Relaxed structures from a DFT study of RuCp2 adsorbed on hydroxylated monoclinic ZrO2(-111), with 4.5 bridging OH per nm²

They can include metastable forms and reference structures, such as a clean host or a free molecule. Learned potentials proposed many of the starting structures, and made any amorphous part.

A slab (C10H22O78RuZr36), relaxed in r2SCAN+rVV10 with the first 45 atoms held:
147
Lattice="11.9703 0 0 -4.9808 11.1149 0 0 0 31" pbc="T T F"
H 0.136 2.003 5.001
H 6.455 5.707 5.001
H 0.808 9.414 5
H 7.439 2.711 5.131
H 1.79 6.416 5.131
H -3.862 10.115 5.135
O -0.314 2.757 5.399
O 6.005 6.461 5.4
O 0.357 10.167 5.4
O 7.946 3.331 5.665
O 2.297 7.037 5.664
O -3.355 10.739 5.665
O 10.665 0.424 6.316
O 5.014 4.129 6.315
O -0.636 7.834 6.316
O 4.149 0.677 6.63
O 8.146 0.699 6.563
Zr 9.684 2.355 6.648
O -1.501 4.382 6.631
O 2.496 4.404 6.561
Zr 4.033 6.059 6.648
O -3.155 8.109 6.562
O 4.819 8.087 6.63
Zr -1.617 9.764 6.647
Zr 3.741 2.632 7.046
Zr -1.91 6.337 7.046
Zr 4.411 10.042 7.046
Zr 6.226 0.108 7.101
Zr 0.575 3.813 7.1
Zr 6.894 7.518 7.101
O 1.75 2.014 7.175
O 8.07 5.719 7.178
O 2.42 9.424 7.178
Zr 0.501 0.4 7.405
Zr 6.821 4.106 7.405
Zr 1.17 7.811 7.405
O 5.89 2.14 7.743
O 0.24 5.845 7.743
O 6.559 9.55 7.743
O -0.659 2.231 8.026
O 5.661 5.936 8.027
O 0.011 9.641 8.027
O 8.57 3.07 8.241
O 2.919 6.775 8.241
O -2.731 10.48 8.24
O 3.797 3.01 8.989
O -1.853 6.721 8.985
O 4.467 10.425 8.988
O 6.686 0.196 9.32
O 1.036 3.899 9.316
O 7.352 7.606 9.316
O 0.241 0.317 9.545
O 6.562 4.019 9.546
O 0.91 7.725 9.546
Zr 5.563 2.031 9.845
Zr -0.087 5.734 9.842
Zr 6.229 9.441 9.845
O 4.246 0.465 10.012
O -1.405 4.169 10.009
O 4.915 7.873 10.013
Zr -0.281 2.341 10.171
Zr 6.035 6.045 10.17
Zr 0.386 9.75 10.169
Zr 8.62 3.558 10.262
Zr 2.968 7.258 10.264
Zr -2.682 10.972 10.264
O 9.744 1.727 10.426
O 4.092 5.428 10.418
O -1.559 9.14 10.422
Zr 8.425 0.159 10.587
Zr 2.774 3.862 10.587
Zr -2.878 7.572 10.578
O 1.773 1.877 10.889
O 8.095 5.582 10.883
O 2.446 9.282 10.885
O 7.305 1.996 11.116
O 1.651 5.697 11.11
O -3.999 9.408 11.108
O 4.547 2.882 11.443
O -1.117 6.59 11.429
O 5.206 10.288 11.441
O -0.215 2.856 12.195
O 6.09 6.535 12.198
O 0.447 10.251 12.195
O 8.996 3.668 12.398
O 3.341 7.355 12.397
O -2.308 11.079 12.402
O 8.093 0.045 12.691
O 2.456 3.753 12.687
O -3.208 7.463 12.682
Zr 1.527 1.79 13.042
Zr 7.844 5.491 13.023
Zr 2.196 9.185 13.023
O 0.268 0.17 13.247
Zr 7.773 2.085 13.327
O 6.596 3.884 13.271
Zr 2.109 5.783 13.335
O 0.938 7.591 13.259
Zr -3.534 9.496 13.319
Zr 4.607 3.261 13.382
Zr -1.055 6.97 13.365
Zr 5.261 10.665 13.382
O 9.831 1.514 13.793
Zr -1.34 3.564 13.772
O 0.17 5.212 13.809
O 4.192 5.217 13.806
Zr 4.966 7.239 13.791
O -1.459 8.933 13.779
Zr -0.675 10.949 13.785
O 5.854 1.492 13.876
O 6.517 8.896 13.862
O 3.336 1.758 14.124
O -2.336 5.484 14.123
O 3.992 9.164 14.114
O 0.393 2.611 14.715
O 6.713 6.274 14.769
O 1.064 9.972 14.768
O 8.671 3.143 15.047
O 2.991 6.841 15.033
O -2.645 10.528 15.05
H 7.222 6.925 15.264
H 1.579 10.611 15.273
H 8.219 3.903 15.432
H 2.541 7.597 15.428
H 11.685 0.027 15.474
H 1.909 0.117 15.556
H 0.377 2.182 15.588
H 2.666 2.206 16.314
C 11.343 0.057 16.499
H 9.863 1.745 16.515
C 10.416 0.992 17.061
H 0.882 4.045 17.143
C 2.241 2.274 17.306
H 7.553 9.518 17.423
C 6.837 10.317 17.54
C 1.296 3.253 17.749
Ru 0.417 1.259 17.992
H 3.233 0.593 18.4
C 2.552 1.43 18.414
C 10.324 0.711 18.456
C 6.204 10.724 18.752
C 1.027 3.014 19.13
H 9.707 1.24 19.166
C 1.804 1.888 19.542
H 6.352 10.28 19.724
H 0.358 3.586 19.754
H 1.819 1.456 20.531

A slab (C10H22O78RuZr36), relaxed in r2SCAN+rVV10 with the first 45 atoms held:
147
Lattice="11.9703 0 0 -4.9808 11.1149 0 0 0 31" pbc="T T F"
H 0.136 2.003 5.001
H 6.455 5.707 5.001
H 0.808 9.414 5
H 7.439 2.711 5.131
H 1.79 6.416 5.131
H -3.862 10.115 5.135
O -0.314 2.757 5.399
O 6.005 6.461 5.4
O 0.357 10.167 5.4
O 7.946 3.331 5.665
O 2.297 7.037 5.664
O -3.355 10.739 5.665
O 10.665 0.424 6.316
O 5.014 4.129 6.315
O -0.636 7.834 6.316
O 4.149 0.677 6.63
O 8.146 0.699 6.563
Zr 9.684 2.355 6.648
O -1.501 4.382 6.631
O 2.496 4.404 6.561
Zr 4.033 6.059 6.648
O -3.155 8.109 6.562
O 4.819 8.087 6.63
Zr -1.617 9.764 6.647
Zr 3.741 2.632 7.046
Zr -1.91 6.337 7.046
Zr 4.411 10.042 7.046
Zr 6.226 0.108 7.101
Zr 0.575 3.813 7.1
Zr 6.894 7.518 7.101
O 1.75 2.014 7.175
O 8.07 5.719 7.178
O 2.42 9.424 7.178
Zr 0.501 0.4 7.405
Zr 6.821 4.106 7.405
Zr 1.17 7.811 7.405
O 5.89 2.14 7.743
O 0.24 5.845 7.743
O 6.559 9.55 7.743
O -0.659 2.231 8.026
O 5.661 5.936 8.027
O 0.011 9.641 8.027
O 8.57 3.07 8.241
O 2.919 6.775 8.241
O -2.731 10.48 8.24
O 3.797 3.009 8.989
O -1.852 6.72 8.986
O 4.466 10.423 8.993
O 6.69 0.197 9.323
O 1.036 3.898 9.315
O 7.351 7.609 9.319
O 0.242 0.316 9.545
O 6.561 4.018 9.545
O 0.911 7.724 9.547
Zr 5.564 2.029 9.844
Zr -0.087 5.734 9.844
Zr 6.224 9.446 9.854
O 4.247 0.463 10.01
O -1.405 4.17 10.005
O 4.913 7.874 10.019
Zr -0.283 2.34 10.167
Zr 6.036 6.045 10.167
Zr 0.389 9.751 10.17
Zr 8.62 3.56 10.258
Zr 2.967 7.256 10.263
Zr -2.68 10.966 10.259
O 9.742 1.731 10.419
O 4.09 5.426 10.413
O -1.557 9.136 10.42
Zr 8.435 0.157 10.6
Zr 2.774 3.861 10.586
Zr -2.877 7.57 10.58
O 1.778 1.872 10.884
O 8.094 5.585 10.876
O 2.447 9.282 10.888
O 7.305 1.995 11.117
O 1.648 5.692 11.112
O -3.996 9.408 11.108
O 4.542 2.879 11.443
O -1.112 6.582 11.44
O 5.213 10.301 11.46
O -0.213 2.852 12.187
O 6.088 6.523 12.194
O 0.439 10.245 12.196
O 8.988 3.683 12.39
O 3.336 7.342 12.391
O -2.306 11.072 12.397
O 8.086 0.045 12.708
O 2.447 3.749 12.693
O -3.203 7.458 12.683
Zr 1.527 1.777 13.02
Zr 7.842 5.49 13.018
Zr 2.194 9.181 13.019
O 0.267 0.182 13.27
Zr 7.764 2.089 13.313
O 6.588 3.883 13.268
Zr 2.117 5.785 13.33
O 0.935 7.582 13.261
Zr -3.54 9.495 13.316
Zr 4.599 3.255 13.383
Zr -1.052 6.965 13.377
Zr 5.264 10.673 13.423
O 9.84 1.549 13.725
Zr -1.352 3.553 13.767
O 4.186 5.211 13.808
Zr 4.969 7.242 13.784
O -1.463 8.923 13.8
O 6.519 8.88 13.818
Zr -0.679 10.945 13.788
O 5.843 1.49 13.875
O 0.19 5.194 13.87
O 3.32 1.756 14.122
O -2.332 5.473 14.12
O 3.994 9.142 14.075
O 0.378 2.557 14.772
O 6.713 6.272 14.77
O 1.067 9.97 14.767
O 8.658 3.126 15.038
O 2.999 6.843 15.037
O -2.665 10.536 15.041
H 0.886 3.2 15.279
H 7.226 6.919 15.266
H 1.599 10.611 15.253
H 1.87 0.184 15.426
H 8.205 3.88 15.432
H 2.559 7.608 15.425
H 11.298 0.697 15.882
H 8.684 1.042 16.336
C 5.651 11.059 16.288
C 9.228 0.132 16.549
H 6.996 9.314 16.683
C 6.009 9.747 16.744
C 3.751 10.049 17.149
C 4.834 9.123 17.262
H 2.732 9.866 17.457
H 4.77 8.124 17.668
Ru 5.289 10.914 18.426
H 0.132 1.975 19.071
C -0.543 1.272 19.534
H 9.478 2.375 19.547
C 10.038 1.484 19.785
H -4.207 10.624 19.951
C 6.787 11.079 19.998
C 9.517 0.307 20.404
C 5.605 10.482 20.535
H 8.497 0.155 20.72
H 5.533 9.497 20.967

A slab (C10H22O78RuZr36), relaxed in r2SCAN+rVV10 with the first 45 atoms held:
147
Lattice="11.9703 0 0 -4.9808 11.1149 0 0 0 31" pbc="T T F"
H 0.136 2.003 5.001
H 6.455 5.707 5.001
H 0.808 9.414 5
H 7.439 2.711 5.131
H 1.79 6.416 5.131
H -3.862 10.115 5.135
O -0.314 2.757 5.399
O 6.005 6.461 5.4
O 0.357 10.167 5.4
O 7.946 3.331 5.665
O 2.297 7.037 5.664
O -3.355 10.739 5.665
O 10.665 0.424 6.316
O 5.014 4.129 6.315
O -0.636 7.834 6.316
O 4.149 0.677 6.63
O 8.146 0.699 6.563
Zr 9.684 2.355 6.648
O -1.501 4.382 6.631
O 2.496 4.404 6.561
Zr 4.033 6.059 6.648
O -3.155 8.109 6.562
O 4.819 8.087 6.63
Zr -1.617 9.764 6.647
Zr 3.741 2.632 7.046
Zr -1.91 6.337 7.046
Zr 4.411 10.042 7.046
Zr 6.226 0.108 7.101
Zr 0.575 3.813 7.1
Zr 6.894 7.518 7.101
O 1.75 2.014 7.175
O 8.07 5.719 7.178
O 2.42 9.424 7.178
Zr 0.501 0.4 7.405
Zr 6.821 4.106 7.405
Zr 1.17 7.811 7.405
O 5.89 2.14 7.743
O 0.24 5.845 7.743
O 6.559 9.55 7.743
O -0.659 2.231 8.026
O 5.661 5.936 8.027
O 0.011 9.641 8.027
O 8.57 3.07 8.241
O 2.919 6.775 8.241
O -2.731 10.48 8.24
O 3.797 3.009 8.989
O -1.852 6.72 8.986
O 4.466 10.423 8.993
O 6.69 0.197 9.323
O 1.037 3.898 9.315
O 7.351 7.609 9.319
O 0.242 0.316 9.545
O 6.561 4.018 9.546
O 0.912 7.725 9.547
Zr 5.564 2.029 9.845
Zr -0.087 5.734 9.844
Zr 6.224 9.446 9.855
O 4.248 0.463 10.01
O -1.405 4.17 10.005
O 4.914 7.874 10.019
Zr -0.283 2.34 10.167
Zr 6.036 6.046 10.167
Zr 0.389 9.751 10.17
Zr 8.62 3.56 10.258
Zr 2.967 7.257 10.263
Zr -2.679 10.966 10.259
O 9.742 1.731 10.419
O 4.09 5.426 10.413
O -1.556 9.136 10.42
Zr 8.435 0.157 10.6
Zr 2.775 3.862 10.586
Zr -2.876 7.57 10.58
O 1.779 1.872 10.884
O 8.095 5.585 10.876
O 2.448 9.283 10.888
O 7.306 1.996 11.118
O 1.649 5.692 11.112
O -3.995 9.409 11.108
O 4.543 2.879 11.443
O -1.111 6.582 11.44
O 5.213 10.301 11.46
O -0.212 2.853 12.187
O 6.089 6.523 12.195
O 0.44 10.246 12.197
O 8.988 3.684 12.389
O 3.337 7.343 12.391
O -2.304 11.072 12.397
O 8.087 0.045 12.708
O 2.448 3.75 12.693
O -3.203 7.458 12.682
Zr 1.528 1.778 13.019
Zr 7.842 5.49 13.018
Zr 2.195 9.181 13.02
O 0.268 0.183 13.268
Zr 7.765 2.089 13.314
O 6.589 3.883 13.269
Zr 2.118 5.786 13.33
O 0.936 7.583 13.261
Zr -3.539 9.495 13.314
Zr 4.6 3.256 13.383
Zr -1.052 6.966 13.377
Zr 5.265 10.673 13.423
O 9.841 1.55 13.723
Zr -1.352 3.555 13.766
O 4.187 5.212 13.808
Zr 4.97 7.243 13.785
O -1.463 8.924 13.8
O 6.519 8.88 13.815
Zr -0.679 10.945 13.788
O 5.843 1.49 13.875
O 0.191 5.195 13.87
O 3.321 1.757 14.122
O -2.331 5.473 14.12
O 3.995 9.144 14.079
O 0.379 2.559 14.77
O 6.714 6.273 14.77
O 1.068 9.97 14.768
O 8.66 3.125 15.038
O 3 6.843 15.037
O -2.665 10.536 15.041
H 0.887 3.201 15.278
H 7.226 6.92 15.267
H 1.598 10.61 15.257
H 1.87 0.185 15.426
H 8.207 3.879 15.433
H 2.56 7.609 15.425
H 11.312 0.737 15.857
H 8.695 1.018 16.344
C 5.689 11.086 16.276
C 9.266 0.124 16.556
H 7.084 9.379 16.665
C 6.087 9.786 16.736
C 3.828 10.033 17.172
C 4.936 9.136 17.275
H 2.818 9.825 17.493
H 4.904 8.139 17.689
Ru 5.362 10.948 18.419
H 0.078 2.127 19.003
C -0.532 1.381 19.488
H 9.424 2.353 19.572
C 10.048 1.5 19.79
C 11.881 0.099 19.938
H -4.068 10.824 19.855
C 9.629 0.292 20.424
C 5.781 10.54 20.515
H 8.634 0.073 20.778
H 5.791 9.553 20.949

A slab (C10H22O78RuZr36), relaxed in r2SCAN+rVV10 with the first 45 atoms held:
147
Lattice="11.9703 0 0 -4.9808 11.1149 0 0 0 31" pbc="T T F"
H 0.136 2.003 5.001
H 6.455 5.707 5.001
H 0.808 9.414 5
H 7.439 2.711 5.131
H 1.79 6.416 5.131
H -3.862 10.115 5.135
O -0.314 2.757 5.399
O 6.005 6.461 5.4
O 0.357 10.167 5.4
O 7.946 3.331 5.665
O 2.297 7.037 5.664
O -3.355 10.739 5.665
O 10.665 0.424 6.316
O 5.014 4.129 6.315
O -0.636 7.834 6.316
O 4.149 0.677 6.63
O 8.146 0.699 6.563
Zr 9.684 2.355 6.648
O -1.501 4.382 6.631
O 2.496 4.404 6.561
Zr 4.033 6.059 6.648
O -3.155 8.109 6.562
O 4.819 8.087 6.63
Zr -1.617 9.764 6.647
Zr 3.741 2.632 7.046
Zr -1.91 6.337 7.046
Zr 4.411 10.042 7.046
Zr 6.226 0.108 7.101
Zr 0.575 3.813 7.1
Zr 6.894 7.518 7.101
O 1.75 2.014 7.175
O 8.07 5.719 7.178
O 2.42 9.424 7.178
Zr 0.501 0.4 7.405
Zr 6.821 4.106 7.405
Zr 1.17 7.811 7.405
O 5.89 2.14 7.743
O 0.24 5.845 7.743
O 6.559 9.55 7.743
O -0.659 2.231 8.026
O 5.661 5.936 8.027
O 0.011 9.641 8.027
O 8.57 3.07 8.241
O 2.919 6.775 8.241
O -2.731 10.48 8.24
O 3.797 3.015 8.988
O -1.853 6.715 8.989
O 4.467 10.426 8.985
O 6.683 0.197 9.316
O 1.036 3.901 9.319
O 7.355 7.604 9.316
O 0.241 0.315 9.546
O 6.561 4.022 9.545
O 0.911 7.724 9.546
Zr 5.56 2.031 9.844
Zr -0.088 5.736 9.845
Zr 6.233 9.44 9.843
O 4.245 0.463 10.013
O -1.404 4.17 10.012
O 4.915 7.874 10.009
Zr -0.284 2.341 10.169
Zr 6.039 6.046 10.171
Zr 0.385 9.75 10.17
Zr 8.618 3.562 10.264
Zr 2.969 7.263 10.261
Zr -2.683 10.963 10.263
O 9.742 1.73 10.423
O 4.093 5.432 10.426
O -1.559 9.133 10.418
Zr 8.423 0.162 10.578
Zr 2.775 3.863 10.587
Zr -2.876 7.567 10.588
O 1.777 1.872 10.885
O 8.093 5.581 10.89
O 2.444 9.287 10.883
O 7.302 1.998 11.108
O 1.654 5.701 11.116
O -4 9.402 11.11
O 4.536 2.878 11.441
O -1.103 6.587 11.443
O 5.203 10.295 11.43
O -0.223 2.841 12.195
O 6.105 6.561 12.196
O 0.44 10.241 12.198
O 8.993 3.669 12.403
O 3.346 7.373 12.398
O -2.309 11.06 12.397
O 8.092 0.053 12.682
O 2.443 3.75 12.691
O -3.194 7.458 12.687
Zr 1.526 1.775 13.023
Zr 7.847 5.494 13.042
Zr 2.194 9.196 13.023
O 6.587 3.875 13.247
O 0.268 0.181 13.259
Zr 7.767 2.086 13.319
Zr 2.123 5.79 13.327
O 0.945 7.589 13.271
Zr -3.541 9.488 13.335
Zr 4.591 3.256 13.381
Zr -1.044 6.966 13.382
Zr 5.265 10.675 13.365
O 9.842 1.523 13.78
Zr -1.344 3.539 13.785
O 4.181 5.219 13.792
Zr 4.98 7.269 13.772
O -1.458 8.922 13.805
O 6.49 8.916 13.81
Zr -0.684 10.944 13.791
O 5.847 1.486 13.862
O 0.204 5.197 13.876
O 3.323 1.754 14.114
O -2.314 5.463 14.124
O 3.984 9.189 14.123
O 6.712 6.316 14.716
O 0.395 2.562 14.768
O 1.063 9.979 14.769
O 8.655 3.118 15.05
O 3.02 6.848 15.047
O -2.659 10.546 15.033
H 0.91 3.201 15.272
H 1.572 10.63 15.264
H 1.872 0.187 15.428
H 2.568 7.608 15.432
H 6.035 3.72 15.478
H 8.227 3.821 15.556
H 6.696 5.885 15.588
H 8.987 5.9 16.315
C 5.691 3.757 16.502
H 4.217 5.451 16.507
C 4.766 4.699 17.057
H 7.21 7.745 17.142
C 8.563 5.97 17.307
H 6.871 2.103 17.437
C 6.159 2.905 17.549
C 7.621 6.952 17.749
Ru 6.735 4.961 17.993
H 9.548 4.285 18.402
C 8.87 5.125 18.416
C 4.668 4.424 18.454
C 5.523 3.32 18.757
C 7.352 6.715 19.13
H 4.051 4.958 19.159
C 8.124 5.586 19.543
H 5.667 2.88 19.731
H 6.684 7.29 19.753
H 8.137 5.156 20.532
